Relaxed surfaces of Ca20Se18PbAs6Sn6Hg (P31m)

Miller indices refer to the conventional cell with roughly a = 7.2 Å, c = 30.9 Å. A slab's termination, or an adsorbate's site, needn't be the most stable one. Unless it was free, the lattice is the bulk crystal's, which may come from another functional.

A (0001) slab (6 As, 20 Ca, 1 Hg, 1 Pb, 18 Se and 6 Sn atoms), relaxed in r2SCAN+rVV10 with the first 36 atoms held:
52
Lattice="7.2005 0 0 -3.6003 6.2358 0 0 0 44.0401" pbc="T T F"
Ca 0 0 12.687
Ca 3.6 2.079 12.662
Ca 0 4.157 12.662
Se 2.407 0 14.375
Se -1.203 2.084 14.375
Se 2.397 4.152 14.375
Ca 4.801 0 16.087
Ca 1.2 2.078 16.087
Ca -2.4 4.158 16.087
Se 0 0 17.797
Se 3.6 2.079 17.799
Se 0 4.157 17.799
Ca 2.4 0 19.51
Ca -1.2 2.079 19.51
Ca 2.4 4.157 19.51
Se 4.8 0 21.221
Se 1.2 2.079 21.221
Se -2.4 4.157 21.221
Ca 0 0 22.932
Ca 3.6 2.079 22.933
Ca 0 4.157 22.933
Se 2.399 0 24.644
Se -1.199 2.077 24.644
Se 2.401 4.159 24.644
Ca 4.795 0 26.356
Ca 1.203 2.083 26.356
Ca -2.397 4.153 26.356
Se 0 0 28.065
Se 3.6 2.079 28.068
Se 0 4.157 28.068
Ca 2.382 0 29.778
Ca -1.191 2.063 29.778
Ca 2.409 4.173 29.778
Se 4.745 0 31.484
Se 1.228 2.127 31.484
Se -2.372 4.109 31.484
Hg 0 0 7.135
Sn 2.424 0 9.423
Sn -1.212 2.099 9.423
Sn 2.388 4.136 9.423
As 4.84 0 10.847
As 1.18 2.044 10.847
As -2.42 4.191 10.847
Pb 0 0 33.243
Ca 3.6 2.079 33.254
Ca 0 4.157 33.254
As 2.431 0 35.101
As -1.216 2.106 35.101
As 2.385 4.13 35.101
Sn 4.818 0 36.533
Sn 1.191 2.064 36.533
Sn -2.409 4.172 36.533

A (2-1-16) slab (24 As, 80 Ca, 4 Hg, 4 Pb, 72 Se and 24 Sn atoms), relaxed in r2SCAN+rVV10 with the first 104 atoms held:
208
Lattice="12.4717 0 0 0 37.7094 0 0 0 24.0998" pbc="T T F"
Se 0 0.17 10.483
Sn 2.086 6.334 10.471
Sn 6.236 6.341 10.461
Sn 10.386 6.334 10.471
As 0 12.663 10.536
As 4.185 12.69 10.497
As 8.287 12.69 10.497
Ca 2.079 27.401 10.548
Ca 6.236 27.4 10.548
Ca 10.393 27.401 10.548
Se 0 29.492 10.543
Se 4.159 29.49 10.545
Se 8.313 29.49 10.545
Ca 2.083 31.58 10.544
Ca 6.236 31.584 10.537
Ca 10.388 31.58 10.544
Se 0 33.67 10.537
Se 4.157 33.672 10.539
Se 8.314 33.672 10.539
Ca 2.063 35.756 10.542
Ca 6.236 35.772 10.52
Ca 10.409 35.756 10.542
Se 4.109 0.122 10.551
Se 8.363 0.122 10.551
Ca 2.079 2.266 10.551
Pb 6.236 2.277 10.559
Ca 10.393 2.266 10.551
As 0 4.481 10.635
As 4.158 4.481 10.636
As 8.314 4.481 10.636
Hg 0 8.572 10.566
Ca 2.079 14.857 10.567
Ca 6.236 14.878 10.581
Ca 10.393 14.857 10.567
Se 0 16.945 10.57
Se 4.152 16.951 10.562
Se 8.32 16.951 10.562
Ca 2.078 19.04 10.561
Ca 6.236 19.039 10.561
Ca 10.393 19.04 10.561
Se 0 21.129 10.557
Se 4.157 21.13 10.558
Se 8.314 21.13 10.558
Ca 2.079 23.22 10.554
Ca 6.236 23.22 10.555
Ca 10.393 23.22 10.554
Se 0 25.31 10.551
Se 4.157 25.31 10.551
Se 8.314 25.31 10.551
Sn 2.092 10.827 10.669
Sn 6.236 10.814 10.688
Sn 10.38 10.827 10.669
Sn 0 4.278 13.412
Sn 4.15 4.271 13.422
Sn 8.322 4.271 13.422
As 2.051 10.628 13.448
As 10.42 10.628 13.448
Se 6.236 35.817 13.434
Pb 0 0.215 13.51
Ca 4.157 0.203 13.502
Ca 8.314 0.203 13.502
Hg 6.236 6.51 13.517
As 6.236 10.601 13.487
Ca 0 12.815 13.532
Ca 4.157 12.795 13.518
Ca 8.314 12.795 13.518
Se 2.084 14.888 13.513
Se 6.236 14.883 13.521
Se 10.387 14.888 13.513
Ca 0 16.977 13.512
Ca 4.158 16.977 13.512
Ca 8.314 16.977 13.512
Se 2.079 19.067 13.509
Se 6.236 19.067 13.508
Se 10.393 19.067 13.509
Ca 0 21.157 13.506
Ca 4.157 21.158 13.505
Ca 8.315 21.158 13.505
Se 2.079 23.248 13.502
Se 6.236 23.248 13.502
Se 10.393 23.248 13.502
Ca 0 25.338 13.499
Ca 4.157 25.338 13.499
Ca 8.314 25.338 13.499
Se 2.077 27.428 13.496
Se 6.236 27.429 13.494
Se 10.394 27.428 13.496
Ca 0 29.522 13.488
Ca 4.153 29.517 13.495
Ca 8.319 29.517 13.495
Se 2.079 31.61 13.49
Se 6.236 31.607 13.488
Se 10.393 31.61 13.49
Ca 0 33.71 13.471
Ca 4.173 33.694 13.493
Ca 8.298 33.694 13.493
Se 2.127 35.769 13.502
Se 10.345 35.769 13.502
As 2.078 2.418 13.587
As 6.236 2.419 13.586
As 10.394 2.418 13.587
Sn 0 8.752 13.639
Sn 4.144 8.765 13.62
Sn 8.328 8.765 13.62
Se 6.236 2.268 7.41
Hg 6.236 10.63 7.398
Se 2.077 31.583 7.545
Se 6.236 31.585 7.54
Se 10.395 31.583 7.545
Se 2.083 35.765 7.529
Se 6.236 35.766 7.543
Se 10.389 35.765 7.529
Ca 0 0.127 7.631
Se 2.121 2.229 7.574
Se 10.351 2.229 7.574
As 2.085 14.813 7.589
As 10.386 14.813 7.589
As 6.236 14.888 7.597
Se 2.071 19.058 7.57
Se 6.236 19.07 7.571
Se 10.4 19.058 7.57
Se 2.079 23.23 7.559
Se 6.236 23.231 7.56
Se 10.393 23.23 7.559
Se 2.079 27.405 7.551
Se 6.236 27.406 7.551
Se 10.393 27.405 7.551
Ca 4.174 0.12 7.67
Ca 8.298 0.12 7.67
Pb 0 4.293 7.72
Ca 4.161 4.317 7.724
Ca 8.31 4.317 7.724
As 2.175 6.631 7.713
As 10.296 6.631 7.713
Sn 0 8.319 7.694
Sn 0 13.035 7.701
Sn 4.205 13.126 7.709
Sn 8.266 13.126 7.709
Ca 0 16.963 7.68
Ca 4.148 16.992 7.68
Ca 8.324 16.992 7.68
Ca 0 21.14 7.674
Ca 4.157 21.14 7.674
Ca 8.315 21.14 7.674
Ca 0 25.312 7.668
Ca 4.158 25.312 7.668
Ca 8.314 25.312 7.668
Ca 0 29.487 7.663
Ca 4.157 29.487 7.663
Ca 8.314 29.487 7.663
Ca 0 33.666 7.651
Ca 4.152 33.66 7.659
Ca 8.32 33.66 7.659
As 6.236 6.599 7.772
Sn 4.213 8.382 8.389
Sn 8.258 8.382 8.389
Sn 2.056 6.789 15.715
Sn 10.416 6.789 15.715
Sn 2.037 1.979 16.368
Sn 6.236 2.025 16.409
Sn 10.434 1.979 16.368
Sn 6.236 6.804 16.387
As 0 8.518 16.354
As 4.118 8.542 16.398
As 8.354 8.542 16.398
Ca 2.08 10.787 16.353
Ca 6.236 10.757 16.391
Ca 10.391 10.787 16.353
Ca 2.082 14.92 16.391
Ca 6.236 14.918 16.395
Ca 10.389 14.92 16.391
Ca 2.079 19.081 16.389
Ca 6.236 19.082 16.389
Ca 10.393 19.081 16.389
Ca 2.079 23.25 16.384
Ca 6.236 23.25 16.384
Ca 10.393 23.25 16.384
Ca 2.082 27.417 16.379
Ca 6.236 27.423 16.378
Ca 10.39 27.417 16.379
Ca 2.059 31.577 16.368
Ca 6.236 31.589 16.377
Ca 10.412 31.577 16.368
Ca 2.096 35.751 16.382
Pb 6.236 35.843 16.381
Ca 10.376 35.751 16.382
As 0 0.19 16.495
As 4.126 0.262 16.501
As 8.346 0.262 16.501
Se 0 12.809 16.537
Se 4.162 12.805 16.517
Se 8.31 12.805 16.517
Se 0 16.982 16.513
Se 4.158 16.984 16.516
Se 8.314 16.984 16.516
Se 0 21.159 16.505
Se 4.157 21.159 16.504
Se 8.315 21.159 16.504
Se 0 25.331 16.496
Se 4.158 25.331 16.495
Se 8.313 25.331 16.495
Se 0 29.493 16.487
Se 4.155 29.501 16.487
Se 8.316 29.501 16.487
Se 4.129 33.635 16.461
Se 8.342 33.635 16.461
Se 0 33.682 16.467
Hg 0 4.478 16.634

A (0001) slab (6 As, 20 Ca, 1 Hg, 1 Pb, 18 Se and 6 Sn atoms), relaxed in r2SCAN+rVV10 with the first 36 atoms held:
52
Lattice="7.2005 0 0 -3.6003 6.2358 0 0 0 44.0214" pbc="T T F"
Se 2.407 0 12.467
Se -1.203 2.084 12.467
Se 2.397 4.152 12.467
Ca 4.801 0 14.179
Ca 1.2 2.078 14.179
Ca -2.4 4.158 14.179
Se 0 0 15.89
Se 3.6 2.079 15.891
Se 0 4.157 15.891
Ca 2.4 0 17.602
Ca -1.2 2.079 17.602
Ca 2.4 4.157 17.602
Se 4.8 0 19.313
Se 1.2 2.079 19.313
Se -2.4 4.157 19.313
Ca 0 0 21.025
Ca 3.6 2.079 21.025
Ca 0 4.157 21.025
Se 2.399 0 22.736
Se -1.199 2.077 22.736
Se 2.401 4.159 22.736
Ca 4.795 0 24.448
Ca 1.203 2.083 24.448
Ca -2.397 4.153 24.448
Se 0 0 26.158
Se 3.6 2.079 26.16
Se 0 4.157 26.16
Ca 2.382 0 27.871
Ca -1.191 2.063 27.871
Ca 2.409 4.173 27.871
Se 4.745 0 29.577
Se 1.228 2.127 29.577
Se -2.372 4.109 29.577
Pb 0 0 31.348
Ca 3.6 2.079 31.334
Ca 0 4.157 31.334
Sn 2.4 0 7.505
Sn -1.2 2.079 7.505
Sn 2.4 4.157 7.505
As 4.801 0 8.939
As 1.2 2.078 8.939
As -2.401 4.158 8.939
Ca 0 0 10.761
Ca 3.6 2.079 10.756
Ca 0 4.157 10.756
As 2.393 0 33.203
As -1.196 2.072 33.203
As 2.404 4.164 33.203
Sn 4.789 0 34.621
Sn 1.206 2.089 34.621
Sn -2.394 4.147 34.621
Hg 0 0 36.837

A (2-1-13) slab (18 As, 60 Ca, 3 Hg, 3 Pb, 54 Se and 18 Sn atoms), relaxed in r2SCAN+rVV10 with the first 61 atoms held:
156
Lattice="12.4717 0 0 6.2358 32.7419 0 0 0 25.226" pbc="T T F"
Se 6.236 21.498 10.928
Se 10.387 21.501 10.919
Se 14.556 21.501 10.919
Se 8.313 32.381 10.911
Se 12.472 32.382 10.909
Se 16.63 32.381 10.911
As 4.158 10.703 10.963
As 8.314 10.703 10.963
As 12.472 10.703 10.962
Ca 2.079 8.548 11.481
Ca 10.393 8.548 11.481
Pb 6.236 8.561 11.485
Ca 4.157 19.487 11.489
Ca 8.314 19.487 11.489
Ca 12.472 19.51 11.498
Ca 6.236 30.37 11.479
Ca 10.393 30.37 11.479
Ca 14.55 30.37 11.479
Se 12.472 6.511 11.981
As 10.42 17.382 12.008
As 14.523 17.382 12.008
Se 8.314 28.358 12.047
Se 12.472 28.358 12.047
Se 16.629 28.358 12.047
Se 4.109 6.484 12.06
Se 8.363 6.484 12.06
As 6.236 17.366 12.053
Ca 2.063 4.483 12.613
Ca 6.236 4.493 12.586
Ca 10.409 4.483 12.613
Ca 6.236 26.347 12.616
Ca 10.393 26.347 12.615
Ca 14.55 26.347 12.615
Sn 4.144 15.635 12.678
Sn 8.328 15.635 12.678
Sn 12.472 15.627 12.699
Se 4.157 2.476 13.173
Se 8.314 2.476 13.173
Se 12.472 2.473 13.172
Hg 6.236 13.435 13.189
Se 8.314 24.336 13.184
Se 12.472 24.335 13.183
Se 16.629 24.336 13.184
Ca 2.083 0.463 13.743
Ca 6.236 0.465 13.736
Ca 10.388 0.463 13.743
Sn 4.15 11.255 13.702
Sn 8.322 11.255 13.702
Sn 12.472 11.259 13.691
Ca 6.236 22.324 13.752
Ca 10.393 22.324 13.752
Ca 14.55 22.324 13.752
Se 4.152 20.313 14.317
Se 8.32 20.313 14.317
Se 12.472 20.31 14.326
Se 6.236 31.194 14.307
Se 10.394 31.194 14.31
Se 14.549 31.194 14.31
As 2.078 9.515 14.362
As 6.236 9.516 14.36
As 10.394 9.515 14.362
Se 12.319 0.568 7.449
Se 4.314 0.577 7.455
Se 12.484 22.321 7.474
As 10.14 12.028 7.623
As 5.357 12.38 7.796
As 3.058 12.629 7.929
Pb 12.143 10.291 8.046
Ca 8.319 31.664 8.032
Ca 4.036 9.601 8.249
Ca 8.409 9.756 8.23
Ca 10.637 20.411 8.228
Ca 14.315 20.402 8.227
Ca 12.243 31.345 8.189
Ca 16.857 31.344 8.189
Ca 6.225 20.322 8.347
Se 6.245 7.766 8.524
Se 10.418 7.772 8.648
As 4.132 18.57 8.612
As 8.334 18.603 8.614
Se 14.551 29.566 8.592
Se 2.139 7.64 8.702
As 12.473 18.313 8.694
Se 6.288 29.381 8.66
Se 10.338 29.389 8.663
Ca 12.507 5.727 9.147
Ca 4.159 5.684 9.248
Ca 8.335 5.766 9.247
Sn 6.245 16.883 9.218
Sn 10.333 16.779 9.298
Sn 14.587 16.767 9.296
Ca 8.315 27.489 9.307
Ca 12.457 27.512 9.251
Ca 16.639 27.529 9.254
Hg 12.447 14.532 9.637
Se 6.218 25.435 9.725
Se 2.074 3.762 9.796
Se 6.297 3.757 9.778
Se 10.367 3.764 9.775
Se 10.38 25.519 9.774
Se 14.578 25.571 9.77
Ca 4.144 1.68 10.024
Ca 12.488 1.682 10.014
Ca 12.475 23.5 10.076
Sn 10.33 12.459 10.228
Ca 8.329 1.788 10.372
Sn 6.184 12.357 10.395
Ca 8.362 23.606 10.46
Ca 16.575 23.609 10.458
Sn 14.64 12.537 10.578
Ca 4.158 7.307 14.799
Ca 8.327 7.315 14.826
Pb 12.503 7.326 14.799
Ca 6.268 18.151 14.77
Ca 12.415 29.026 14.753
Ca 16.693 29.024 14.756
Sn 10.351 13.889 14.889
Ca 10.4 18.274 15.134
Ca 14.534 18.278 15.125
Ca 8.309 29.132 15.114
As 8.403 15.841 15.437
As 4.178 15.92 15.437
Se 10.325 5.293 15.521
Se 2.125 5.351 15.515
Se 6.253 5.362 15.51
As 12.419 15.708 15.527
Se 6.209 27.112 15.492
Se 10.404 27.163 15.489
Se 14.567 27.264 15.548
Ca 8.282 3.345 15.912
Ca 4.181 3.364 15.864
Ca 12.473 3.389 15.871
Sn 6.302 14.215 15.857
Ca 12.472 25.164 15.919
Sn 14.558 14.316 15.966
Ca 8.327 25.134 15.972
Ca 16.621 25.122 15.972
Sn 9.674 11.209 16.547
Sn 2.675 11.296 16.532
Se 2.081 1.527 16.599
Se 10.449 23.277 16.599
Se 14.499 23.284 16.604
Se 6.198 1.285 16.708
Se 10.423 1.296 16.703
Sn 6.653 11.011 16.734
Se 6.233 23.099 16.666
Ca 14.553 32.338 16.855
Ca 8.544 21.307 17.031
Ca 16.397 21.298 17.028
Ca 6.474 32.202 16.986
Ca 10.14 32.184 16.99
Hg 12.408 11.175 17.164
Ca 12.466 20.99 17.184
Se 10.241 19.3 17.715
Se 14.691 19.293 17.71
Se 8.296 30.322 17.775

A (10-10) slab (12 As, 40 Ca, 2 Hg, 2 Pb, 36 Se and 12 Sn atoms), relaxed in r2SCAN+rVV10 with the first 34 atoms held:
104
Lattice="7.2005 0 0 0 30.9091 0 0 0 25.5096" pbc="T T F"
Ca 0 0.004 11.716
Se 2.401 1.715 11.714
Ca 4.803 3.427 11.72
Se 0 5.139 11.716
Ca 2.409 6.849 11.699
Ca 0 10.313 11.716
As 2.401 12.176 11.715
Sn 4.804 13.601 11.723
Sn 2.393 17.398 11.729
As 4.785 18.826 11.688
Ca 0 20.642 11.716
Se 2.397 22.355 11.721
Ca 4.8 24.067 11.715
Se 0 25.779 11.716
Ca 2.4 27.49 11.716
Se 4.8 29.201 11.716
Se 4.828 8.555 11.764
Se 1.228 8.555 13.746
Ca 3.6 0.004 13.794
Se 6.001 1.715 13.796
Ca 1.203 3.427 13.789
Se 3.6 5.139 13.794
Ca 6.01 6.849 13.81
Ca 3.6 10.313 13.794
As 6.001 12.176 13.795
Sn 1.204 13.601 13.787
Sn 5.993 17.398 13.781
As 1.184 18.826 13.822
Ca 3.6 20.642 13.794
Se 5.997 22.355 13.789
Ca 1.2 24.067 13.794
Se 3.6 25.779 13.794
Ca 6 27.49 13.794
Se 1.2 29.201 13.794
Sn 4.702 13.073 7.302
Sn 2.567 17.933 7.343
Se 4.686 8.534 7.416
Se 2.374 1.717 7.494
Se 7.122 5.143 7.501
As 2.208 12.176 7.513
Se 2.51 22.358 7.514
Se 0.039 25.781 7.496
Se 4.805 29.203 7.493
As 5.008 18.845 7.551
Ca 7.191 0 7.699
Ca 4.757 3.42 7.697
Ca 2.27 6.846 7.694
Ca 6.951 10.391 7.697
Ca 0.238 20.58 7.706
Ca 4.876 24.055 7.707
Ca 2.421 27.485 7.699
Hg 3.671 15.506 8.452
Pb 3.526 10.339 9.385
Ca 3.594 0.002 9.512
Ca 1.168 3.427 9.514
Ca 5.925 6.861 9.533
Se 1.069 8.601 9.544
Ca 1.234 24.063 9.512
Ca 6.013 27.488 9.512
Se 5.983 1.715 9.6
Se 3.552 5.146 9.585
Sn 1.233 13.562 9.606
Sn 5.993 17.447 9.596
Ca 3.654 20.648 9.56
Se 6.07 22.325 9.588
Se 3.626 25.774 9.601
Se 1.204 29.201 9.601
As 5.954 12.279 9.67
As 1.268 18.746 9.69
As 2.354 12.279 15.84
As 4.869 18.746 15.82
Se 2.383 1.715 15.909
Se 7.153 5.146 15.924
Sn 4.834 13.562 15.904
Sn 2.393 17.447 15.914
Ca 0.054 20.648 15.949
Se 2.47 22.325 15.922
Se 0.026 25.774 15.909
Se 4.804 29.201 15.909
Ca 7.194 0.002 15.998
Ca 4.768 3.427 15.995
Ca 2.325 6.861 15.977
Se 4.67 8.601 15.966
Ca 4.835 24.063 15.998
Ca 2.413 27.488 15.998
Pb 7.126 10.339 16.125
Hg 0.07 15.506 17.058
Ca 3.591 0 17.811
Ca 1.156 3.42 17.812
Ca 5.871 6.846 17.816
Ca 3.351 10.391 17.813
Ca 3.839 20.58 17.803
Ca 1.276 24.055 17.803
Ca 6.022 27.485 17.811
Se 5.975 1.717 18.016
Se 3.521 5.143 18.009
As 5.808 12.176 17.997
As 1.407 18.845 17.959
Se 6.11 22.358 17.995
Se 3.639 25.781 18.014
Se 1.205 29.203 18.017
Se 1.086 8.534 18.094
Sn 1.101 13.073 18.207
Sn 6.167 17.933 18.167

A (10-11) slab (24 As, 80 Ca, 4 Hg, 4 Pb, 72 Se and 24 Sn atoms), relaxed in r2SCAN+rVV10 with the first 74 atoms held:
208
Lattice="14.401 0 0 3.6003 31.5319 0 0 0 27.2525" pbc="T T F"
Se 7.201 4.215 11.586
Se 14.401 4.215 11.586
Se 7.201 25.268 11.592
Se 14.401 25.268 11.592
Ca 2.409 5.889 11.94
Ca 9.61 5.889 11.94
Ca 9.601 26.947 11.931
Ca 16.801 26.947 11.931
Sn 5.993 16.64 11.985
Sn 13.193 16.64 11.985
Se 4.828 7.574 12.214
Se 12.029 7.574 12.214
As 8.385 18.049 12.228
As 15.585 18.049 12.228
Se 4.8 28.624 12.269
Se 12.001 28.624 12.269
Ca 7.201 9.287 12.609
Ca 14.401 9.287 12.609
Ca 3.6 19.823 12.614
Ca 10.801 19.823 12.614
Ca 7.201 30.302 12.608
Ca 14.401 30.302 12.608
Se 5.999 0.448 12.946
Se 13.199 0.448 12.946
As 2.401 11.114 12.978
As 9.601 11.114 12.978
Se 5.997 21.502 12.958
Se 13.198 21.502 12.958
Ca 1.195 2.126 13.285
Ca 8.395 2.126 13.285
Sn 4.804 12.512 13.252
Sn 12.005 12.512 13.252
Ca 8.4 23.181 13.291
Ca 15.601 23.181 13.291
Se 3.6 3.802 13.623
Se 10.801 3.802 13.623
Se 3.6 24.858 13.63
Se 10.801 24.858 13.63
Ca 5.982 5.481 13.961
Ca 13.182 5.481 13.961
Sn 2.393 16.235 13.997
Sn 9.593 16.235 13.997
Ca 6 26.536 13.968
Ca 13.201 26.536 13.968
Se 1.144 7.153 14.299
Se 8.345 7.153 14.299
As 4.785 17.627 14.319
As 11.985 17.627 14.319
Se 8.401 28.213 14.307
Se 15.601 28.213 14.307
Pb 3.6 8.889 14.649
Pb 10.801 8.889 14.649
Ca 3.6 29.891 14.645
Ca 10.801 29.891 14.645
Ca 7.201 19.412 14.652
Ca 14.401 19.412 14.652
Se 2.401 0.037 14.982
Se 9.602 0.037 14.982
As 6 10.703 15.015
As 13.2 10.703 15.015
Se 9.597 21.093 14.985
Se 16.798 21.093 14.985
Ca 4.803 1.714 15.327
Ca 12.004 1.714 15.327
Sn 8.392 12.099 15.297
Sn 15.593 12.099 15.297
Ca 4.8 22.769 15.329
Ca 12.001 22.769 15.329
Se 7.201 3.393 15.661
Se 14.401 3.393 15.661
Hg 3.6 13.951 15.67
Hg 10.801 13.951 15.67
Se 7.201 24.447 15.667
Se 14.401 24.447 15.667
Se 14.602 5.278 7.481
Se 14.686 26.239 7.462
Ca 2.449 6.728 8.025
Sn 6.396 17.316 7.973
Sn 13.604 17.34 7.957
Ca 16.971 27.657 8.013
Ca 10.069 27.915 8.042
Ca 9.979 7.009 8.066
Se 4.971 29.388 8.125
Se 4.805 8.47 8.198
As 8.619 18.759 8.199
As 15.823 18.768 8.197
Se 12.163 29.587 8.178
Se 12.043 8.692 8.26
Pb 7.033 10.254 8.641
Pb 14.424 10.373 8.721
Ca 3.726 20.511 8.723
Ca 10.953 20.468 8.711
Ca 7.192 31.124 8.693
Ca 14.514 31.099 8.71
Se 5.966 1.269 8.828
Se 13.144 1.274 8.829
Se 13.142 22.245 8.839
Se 6.021 22.273 8.827
Hg 7.757 14.913 9.033
Hg 14.966 14.928 9.007
Ca 0.984 3.136 9.104
Ca 15.42 24.109 9.119
As 2.305 12.547 9.308
As 9.483 12.567 9.328
Ca 8.273 2.824 9.39
Se 10.552 4.677 9.402
Ca 8.302 23.837 9.414
Se 10.611 25.636 9.435
Se 3.614 4.679 9.554
Se 3.647 25.647 9.595
Ca 13.258 6.356 9.69
Ca 13.317 27.3 9.683
Ca 5.863 6.409 9.924
Sn 11.673 13.984 9.917
Sn 4.492 13.91 10.033
Sn 2.465 17.091 9.954
Sn 9.676 17.088 9.958
Ca 5.871 27.403 9.974
Se 8.361 8.093 10.114
Se 8.42 28.981 10.102
Se 1.225 8.192 10.221
As 4.929 18.335 10.205
As 12.138 18.327 10.216
Se 15.663 29.053 10.234
Ca 7.243 20.185 10.446
Ca 14.448 20.25 10.436
Ca 3.623 30.768 10.426
Ca 3.604 9.916 10.457
Ca 10.808 9.975 10.504
Ca 10.826 30.736 10.503
Se 2.376 0.924 10.84
Se 16.809 21.925 10.829
Se 9.611 0.885 10.904
As 6.025 11.645 10.898
As 13.216 11.752 10.901
Se 9.631 21.871 10.895
Ca 12.041 23.572 11.148
Ca 4.769 2.548 11.158
Ca 12.033 2.557 11.151
Ca 4.791 23.552 11.172
Sn 8.262 13.156 11.696
Sn 15.499 13.187 11.695
Sn 6.015 15.812 16.05
Ca 2.367 5.046 16.106
Ca 9.616 5.073 16.074
Sn 13.183 15.8 16.058
Ca 9.627 26.115 16.078
Ca 16.767 26.097 16.095
As 8.466 17.14 16.267
As 15.665 17.089 16.285
Se 4.79 27.788 16.343
Se 4.803 6.719 16.375
Se 12.025 6.668 16.435
Se 12.018 27.759 16.4
Ca 3.599 18.901 16.738
Ca 7.176 29.447 16.747
Ca 7.195 8.418 16.762
Ca 14.382 8.365 16.768
Ca 10.812 18.92 16.807
Ca 14.378 29.415 16.82
Se 13.177 20.599 17.039
Se 16.737 31.143 17.017
Se 9.582 31.218 17.15
As 2.287 10.397 17.183
As 9.472 10.396 17.207
Se 6.022 20.691 17.163
Ca 8.531 1.237 17.28
Ca 8.542 22.272 17.293
Sn 4.782 11.584 17.394
Sn 11.97 11.591 17.375
Ca 1.083 1.334 17.572
Ca 15.515 22.358 17.561
Se 10.754 3.003 17.667
Se 10.768 24.037 17.687
Se 3.79 3.014 17.831
Se 3.814 24.059 17.846
Ca 6.119 4.762 17.87
Ca 6.129 25.835 17.855
Sn 9.843 15.454 18.037
Sn 2.699 15.472 18.066
Ca 13.396 25.534 18.143
Ca 13.382 4.503 18.15
As 4.982 16.736 18.339
Se 1.249 6.382 18.389
Se 8.393 6.358 18.407
As 12.13 16.687 18.358
Se 8.43 27.412 18.423
Se 15.645 27.403 18.421
Ca 3.433 8.111 18.511
Ca 10.663 8.082 18.498
Ca 7.324 18.504 18.517
Ca 14.42 18.477 18.488
Ca 3.482 29.076 18.537
Ca 10.805 29.058 18.557
Sn 7.552 11.639 18.901
Sn 14.747 11.652 18.859
As 5.834 9.675 19.04
As 13.033 9.698 19.031
Se 16.683 20.073 19.066
Se 9.494 20.273 19.116
Se 5.831 30.602 19.076
Se 13.025 30.806 19.136
Ca 4.333 0.719 19.217
Ca 11.829 0.974 19.245
Ca 4.371 21.745 19.201
Ca 11.88 21.995 19.239
Se 14.119 2.395 19.805
Se 14.155 23.428 19.795
